Relaxed structures: Pnma PtGe(101) on Pnma PtSi(101)

1 cell of PtGe(101) on 1 of PtSi(101), with [010] along [010]; the film is strained by −2.6% and −2.9% in the plane and +2.9% along its normal. The learned potential PET-MAD placed the film on the substrate, for up to three pairs of terminations. DFT then relaxed up to 6 Å on each side of the interface, with the rest of the substrate held and the rest of the film rigid, and the same atoms of each slab alone.

The interface (12 Ge, 24 Pt and 12 Si atoms), relaxed in r2SCAN+rVV10:
48
Lattice="3.6061 0 0 0 8.1648 0 0 0 38.4" pbc="T T F"
Si 0.901 5.942 7.367
Pt 0.9 0.203 7.499
Pt 2.698 4.354 7.463
Si 0.899 2.577 8.028
Si 2.705 0.484 8.933
Si 2.713 5.231 9.607
Pt 2.697 2.79 9.862
Pt 0.911 6.804 9.89
Pt 2.71 0.395 11.385
Pt 0.896 4.449 11.445
Si 0.904 2.035 11.563
Si 0.902 6.823 12.265
Si 2.705 4.743 13.036
Si 2.717 1.373 13.697
Pt 0.92 3 13.912
Pt 2.7 7.135 13.881
Pt 2.724 4.725 15.439
Pt 0.895 0.586 15.488
Si 0.916 6.339 15.653
Si 0.908 2.962 16.316
Si 2.706 0.884 17.116
Si 2.722 5.673 17.811
Pt 2.709 3.268 17.881
Pt 0.924 7.293 17.947
Pt 2.723 0.801 19.512
Pt 0.91 4.912 19.503
Ge 0.917 2.485 19.794
Ge 0.917 7.319 20.482
Ge 2.717 5.133 21.318
Ge 2.72 1.804 22.078
Pt 0.917 3.498 22.208
Pt 2.719 7.55 22.198
Pt 2.72 5.116 23.841
Pt 0.918 1.049 23.865
Ge 0.917 6.79 24.05
Ge 0.916 3.464 24.751
Ge 2.72 1.295 25.62
Ge 2.721 6.108 26.353
Pt 2.715 3.684 26.501
Pt 0.917 7.793 26.48
Pt 2.719 1.297 28.084
Pt 0.914 5.408 28.141
Ge 0.918 2.942 28.396
Ge 0.922 7.768 29.044
Ge 2.724 5.588 30.11
Pt 0.918 3.849 30.646
Pt 2.722 8.002 30.634
Ge 2.723 2.236 31.052

The slab of Pnma PtSi(101) alone (12 Pt and 12 Si atoms), relaxed in r2SCAN+rVV10:
24
Lattice="3.6061 0 0 0 8.1648 0 0 0 24" pbc="T T F"
Si 0.901 5.942 6.723
Pt 2.698 4.354 6.818
Pt 0.9 0.203 6.854
Si 0.899 2.577 7.384
Si 2.705 0.484 8.289
Si 2.713 5.231 8.963
Pt 2.697 2.79 9.217
Pt 0.911 6.804 9.246
Pt 2.71 0.395 10.74
Pt 0.896 4.449 10.801
Si 0.904 2.035 10.918
Si 0.902 6.823 11.62
Si 2.705 4.743 12.391
Si 2.707 1.392 13.091
Pt 2.703 7.149 13.18
Pt 0.906 3.042 13.257
Pt 0.902 0.617 14.774
Pt 2.711 4.825 14.755
Si 0.906 6.38 15.053
Si 0.9 2.917 15.711
Si 2.704 0.889 16.616
Pt 2.703 3.267 17.106
Pt 0.898 7.231 17.214
Si 2.702 5.676 17.306

The strained slab of Pnma PtGe(101) alone (12 Ge and 12 Pt atoms), relaxed in r2SCAN+rVV10:
24
Lattice="3.6061 0 0 0 8.1648 0 0 0 25.6" pbc="T T F"
Ge 0.925 2.334 6.934
Pt 2.729 0.723 7.327
Pt 0.923 4.717 7.351
Ge 0.925 7.115 7.942
Ge 2.727 4.954 8.942
Ge 2.729 1.623 9.587
Pt 2.726 7.35 9.848
Pt 0.927 3.246 9.893
Pt 0.923 0.89 11.499
Pt 2.729 4.94 11.492
Ge 0.925 6.633 11.618
Ge 0.923 3.313 12.354
Ge 2.727 1.144 13.223
Ge 2.728 5.957 13.956
Pt 2.721 3.533 14.104
Pt 0.924 7.642 14.083
Pt 2.726 1.146 15.687
Pt 0.921 5.257 15.744
Ge 0.925 2.791 15.999
Ge 0.928 7.617 16.647
Ge 2.731 5.437 17.713
Pt 0.925 3.698 18.249
Pt 2.729 7.851 18.237
Ge 2.73 2.085 18.655

The interface (12 Ge, 24 Pt and 12 Si atoms), relaxed in r2SCAN+rVV10:
48
Lattice="3.6061 0 0 0 8.1648 0 0 0 38.4" pbc="T T F"
Si 0.901 5.942 7.195
Pt 0.9 0.203 7.326
Pt 2.698 4.354 7.29
Si 0.899 2.577 7.856
Si 2.705 0.484 8.761
Si 2.713 5.231 9.435
Pt 2.697 2.79 9.689
Pt 0.911 6.804 9.718
Pt 2.71 0.395 11.212
Pt 0.896 4.449 11.273
Si 0.904 2.035 11.39
Si 0.902 6.823 12.092
Si 2.705 4.743 12.863
Si 2.709 1.369 13.564
Pt 0.908 3.018 13.709
Pt 2.703 7.137 13.704
Pt 2.711 4.784 15.244
Pt 0.901 0.655 15.287
Si 0.906 6.396 15.527
Si 0.904 3.007 16.098
Si 2.707 0.931 17.163
Pt 2.707 3.345 17.627
Pt 0.905 7.406 17.716
Si 2.708 5.773 17.757
Ge 0.904 2.793 19.301
Ge 0.904 6.338 19.991
Pt 2.707 4.641 20.152
Pt 0.904 0.576 20.275
Pt 0.904 2.95 21.833
Ge 2.707 1.212 21.894
Pt 2.707 6.94 21.881
Ge 2.708 4.551 22.693
Ge 0.904 6.702 23.61
Ge 0.905 1.883 24.246
Pt 2.708 0.205 24.46
Pt 0.904 4.303 24.477
Pt 2.707 2.587 26.065
Pt 0.905 6.714 26.12
Ge 2.709 5.027 26.285
Ge 2.707 0.202 26.985
Ge 0.907 2.357 27.87
Pt 0.899 0.009 28.715
Pt 2.709 3.955 28.668
Ge 0.908 5.71 28.67
Pt 2.71 6.364 30.259
Pt 0.905 2.344 30.403
Ge 2.71 0.608 30.703
Ge 2.708 4.026 31.208

The strained slab of Pnma PtGe(101) alone (12 Ge and 12 Pt atoms), relaxed in r2SCAN+rVV10:
24
Lattice="3.6061 0 0 0 8.1648 0 0 0 25.6" pbc="T T F"
Ge 0.905 2.946 6.907
Ge 0.906 6.311 7.363
Pt 2.709 4.617 7.733
Pt 0.904 0.556 7.801
Ge 2.708 1.251 9.351
Pt 0.904 2.967 9.441
Pt 2.706 6.98 9.39
Ge 2.707 4.607 10.23
Ge 0.903 6.738 11.116
Ge 0.904 1.9 11.787
Pt 2.708 0.212 11.99
Pt 0.904 4.34 12.017
Pt 2.706 2.598 13.588
Pt 0.904 6.726 13.643
Ge 2.709 5.038 13.807
Ge 2.706 0.213 14.507
Ge 0.906 2.369 15.393
Pt 0.898 0.02 16.237
Pt 2.709 3.967 16.19
Ge 0.907 5.722 16.192
Pt 2.709 6.375 17.782
Pt 0.904 2.356 17.926
Ge 2.71 0.62 18.226
Ge 2.708 4.037 18.731
